Relaxed structures: Pna21 LiB3O5(100) on P3221 SiO2(10-10)

2 cells of LiB3O5(100) on 3 of SiO2(10-10), with [001] along [0001]; the film is strained by +4.2% and −0.2% in the plane and −2.4% along its normal. The learned potential PET-MAD placed the film on the substrate, for up to three pairs of terminations. DFT then relaxed up to 6 Å on each side of the interface, with the rest of the substrate held and the rest of the film rigid, and the same atoms of each slab alone.

The interface (B60Li20O190Si45), relaxed in r2SCAN+rVV10:
315
Lattice="0 5.3827 0 -14.622 0 0 0 0 57.6" pbc="T T F"
O -13.638 3.945 6.812
O -8.764 3.945 6.812
O -3.89 3.945 6.812
O -11.87 0.761 7.051
O -6.996 0.761 7.051
O -2.122 0.761 7.051
Si -13.154 5.165 7.602
Si -8.28 5.165 7.602
Si -3.406 5.165 7.602
Si -10.784 1.584 7.82
Si -5.91 1.584 7.82
Si -1.036 1.584 7.82
O -14.216 1.032 7.908
O -9.342 1.032 7.908
O -4.468 1.032 7.908
O -11.064 2.802 8.764
O -6.19 2.802 8.764
O -1.316 2.802 8.764
O -12.652 4.863 9.166
O -7.778 4.863 9.166
O -2.904 4.863 9.166
Si -11.986 3.586 9.861
Si -7.112 3.586 9.861
Si -2.238 3.586 9.861
O -12.996 2.469 10.436
O -8.122 2.469 10.436
O -3.248 2.469 10.436
O -11.05 4.16 11.048
O -6.176 4.16 11.048
O -1.302 4.16 11.048
O -10.09 1.18 11.571
O -5.216 1.18 11.571
O -0.342 1.18 11.571
Si -13.493 1.802 11.816
Si -8.619 1.802 11.816
Si -3.745 1.802 11.816
Si -11.053 0 12.117
Si -6.179 0 12.117
Si -1.305 0 12.117
O -12.53 0.604 12.342
O -7.656 0.604 12.342
O -2.782 0.604 12.342
O -13.515 2.984 12.911
O -8.641 2.984 12.911
O -3.767 2.984 12.911
O -10.51 4.779 13.509
O -5.636 4.779 13.509
O -0.762 4.779 13.509
Si -14.449 3.588 14.077
Si -9.575 3.588 14.077
Si -4.701 3.588 14.077
O -10.51 2.398 14.645
O -5.636 2.398 14.645
O -0.762 2.398 14.645
O -13.515 4.193 15.243
O -8.641 4.193 15.243
O -3.767 4.193 15.243
O -12.53 1.19 15.812
O -7.656 1.19 15.812
O -2.782 1.19 15.812
Si -11.053 1.794 16.038
Si -6.179 1.794 16.038
Si -1.305 1.794 16.038
Si -13.49 0 16.338
Si -8.616 0 16.338
Si -3.742 0 16.338
O -10.093 0.604 16.564
O -5.219 0.604 16.564
O -0.345 0.604 16.564
O -11.078 2.984 17.132
O -6.204 2.984 17.132
O -1.33 2.984 17.132
O -12.947 4.779 17.73
O -8.073 4.779 17.73
O -3.199 4.779 17.73
Si -12.012 3.588 18.298
Si -7.138 3.588 18.298
Si -2.264 3.588 18.298
O -12.947 2.398 18.866
O -8.073 2.398 18.866
O -3.199 2.398 18.866
O -11.078 4.193 19.464
O -6.204 4.193 19.464
O -1.33 4.193 19.464
O -10.093 1.19 20.033
O -5.219 1.19 20.033
O -0.345 1.19 20.033
Si -13.49 1.794 20.259
Si -8.616 1.794 20.259
Si -3.742 1.794 20.259
Si -11.053 0 20.559
Si -6.179 0 20.559
Si -1.305 0 20.559
O -12.53 0.604 20.785
O -7.656 0.604 20.785
O -2.782 0.604 20.785
O -13.515 2.984 21.353
O -8.641 2.984 21.353
O -3.767 2.984 21.353
O -10.511 4.773 21.95
O -0.749 4.78 21.946
O -5.635 4.787 21.953
Si -9.616 3.55 22.504
Si -4.731 3.563 22.502
Si -14.392 3.637 22.551
O -10.545 2.333 23.018
O -5.714 2.37 22.988
O -0.663 2.494 23.25
O -13.416 4.309 23.645
O -8.719 4.097 23.734
O -3.827 4.097 23.718
O -2.704 1.112 23.985
O -7.63 1.021 24.21
O -12.547 1.296 24.373
Si -6.186 1.721 24.381
Si -1.313 1.752 24.524
Si -11.05 1.855 24.482
Si -3.677 0.02 24.666
Si -13.437 0.025 24.84
Si -8.674 5.324 24.792
O -5.139 0.648 24.921
O -10.104 0.637 25.008
O -0.318 0.585 25.063
O -6.397 2.946 25.444
O -10.948 3.126 25.462
O -1.62 2.771 25.734
O -3.02 4.954 26.05
O -8.215 4.618 26.206
O -12.844 4.751 26.188
Si -7.698 3.108 26.357
Si -2.67 3.526 26.72
Si -11.715 3.732 26.783
O -8.337 1.942 27.085
O -3.951 2.687 27.248
O -12.226 2.587 27.798
O -10.668 4.273 27.917
Li -9.448 0.613 28.071
O -2.177 3.744 28.252
B -3.401 2.809 28.614
B -11.23 3.093 28.795
Li -1.547 5.376 28.82
O -2.845 1.548 29.041
O -10.242 2.068 29.129
O -4.267 3.4 29.621
O -11.847 3.609 29.991
B -10.128 1.462 30.347
B -2.765 1.258 30.359
O -9.163 0.537 30.533
O -1.751 0.421 30.653
B -4.429 2.896 30.856
B -11.851 2.913 31.131
O -11.077 1.771 31.341
O -3.696 1.76 31.27
O -7.437 4.434 31.289
O -0.115 4.334 31.49
B -8.557 5.3 31.707
O -5.268 3.461 31.8
B -6.248 4.468 31.878
B -1.209 5.234 31.863
B -13.565 4.394 32.114
O -12.638 3.344 32.182
O -9.592 4.46 32.406
O -2.318 4.477 32.494
O -5.868 0.122 32.747
Li -11.171 0.298 32.737
O -8.103 0.945 32.675
O -13.157 0.129 32.842
Li -3.896 0.318 32.767
O -0.781 0.912 32.779
B -6.881 0.978 33.238
B -14.168 0.979 33.313
B -9.254 3.621 33.431
B -1.978 3.621 33.491
O -10.227 2.696 33.858
O -2.948 2.696 33.881
Li -4.919 2.947 34.041
Li -12.186 2.887 34.12
O -8.058 3.631 34.058
O -0.77 3.627 34.085
O -13.843 1.82 34.34
O -6.542 1.81 34.284
O -10.739 0.578 34.647
O -3.428 0.578 34.647
B -9.845 1.618 34.655
B -2.534 1.618 34.655
B -7.61 2.596 34.994
B -0.299 2.596 34.994
O -8.704 1.664 35.395
O -1.393 1.664 35.395
O -12.358 4.354 35.44
O -5.047 4.354 35.44
B -11.264 5.288 35.838
B -3.953 5.288 35.838
O -14.396 3.271 36.183
O -7.085 3.271 36.183
B -13.5 4.309 36.178
B -6.189 4.309 36.178
O -10.181 4.489 36.48
O -2.87 4.489 36.48
Li -8.537 0.204 36.781
Li -1.226 0.204 36.781
O -11.707 0.939 36.772
O -4.396 0.939 36.772
O -13.875 5.378 36.987
O -6.564 5.378 36.987
B -12.905 0.921 37.391
B -5.594 0.921 37.391
B -10.489 3.637 37.503
B -3.178 3.637 37.503
O -9.513 2.733 37.937
O -2.202 2.733 37.937
Li -7.547 2.873 38.12
Li -0.236 2.873 38.12
O -11.7 3.598 38.092
O -4.389 3.598 38.092
O -13.221 1.767 38.419
O -5.91 1.767 38.419
O -9.018 0.608 38.722
O -1.707 0.608 38.722
B -9.907 1.651 38.727
B -2.596 1.651 38.727
B -12.15 2.585 39.043
B -4.839 2.585 39.043
O -11.058 1.659 39.447
O -3.747 1.659 39.447
O -7.404 4.351 39.49
O -0.093 4.351 39.49
B -8.495 5.277 39.896
B -1.184 5.277 39.896
O -12.675 3.299 40.216
O -5.364 3.299 40.216
B -13.564 4.341 40.211
B -6.253 4.341 40.211
O -9.566 4.457 40.518
O -2.255 4.457 40.518
Li -11.204 0.184 40.817
Li -3.893 0.184 40.817
O -8.043 0.904 40.849
O -0.733 0.904 40.849
O -13.167 0.041 41.001
O -5.856 0.041 41.001
B -14.143 0.944 41.438
B -6.832 0.944 41.438
B -9.25 3.611 41.545
B -1.939 3.611 41.545
O -10.22 2.687 41.951
O -2.909 2.687 41.951
Li -12.194 2.897 42.158
Li -4.883 2.897 42.158
O -8.052 3.627 42.164
O -0.741 3.627 42.164
O -13.836 1.797 42.461
O -6.526 1.797 42.461
O -10.739 0.578 42.754
O -3.428 0.578 42.754
B -9.845 1.618 42.761
B -2.534 1.618 42.761
B -7.61 2.596 43.1
B -0.299 2.596 43.1
O -8.704 1.664 43.501
O -1.393 1.664 43.501
O -12.358 4.354 43.546
O -5.047 4.354 43.546
B -11.264 5.288 43.944
B -3.953 5.288 43.944
O -14.396 3.271 44.29
O -7.085 3.271 44.29
B -13.5 4.309 44.284
B -6.189 4.309 44.284
O -10.197 4.502 44.625
O -2.886 4.502 44.625
Li -8.564 0.214 44.862
Li -1.253 0.214 44.862
O -11.726 0.934 44.865
O -4.415 0.934 44.865
O -13.901 0.007 45.062
O -6.59 0.007 45.062
B -12.927 0.928 45.471
B -5.616 0.928 45.471
B -10.528 3.668 45.661
B -3.217 3.668 45.661
O -9.515 2.817 46.141
O -2.204 2.817 46.141
Li -7.529 2.989 46.184
Li -0.218 2.989 46.184
O -11.756 3.612 46.208
O -4.445 3.612 46.208
O -13.266 1.77 46.485
O -5.955 1.77 46.485
O -8.982 0.674 46.894
O -1.671 0.674 46.894
B -9.915 1.728 46.918
B -2.604 1.728 46.918
B -12.194 2.57 47.154
B -4.883 2.57 47.154
O -11.089 1.678 47.532
O -3.778 1.678 47.532
O -7.354 4.48 47.597
O -0.043 4.48 47.597
B -8.074 0.271 47.855
B -0.763 0.271 47.855
O -12.764 3.176 48.343
O -5.453 3.176 48.343
B -13.683 4.135 48.534
B -6.372 4.135 48.534
O -7.87 1.004 48.959
O -0.559 1.004 48.959
O -13.655 4.752 49.756
O -6.344 4.752 49.756
B -14.161 0.705 49.927
B -6.85 0.705 49.927
Li -12.891 3.061 50.482
Li -5.58 3.061 50.482
O -13.705 1.543 50.779
O -6.394 1.543 50.779
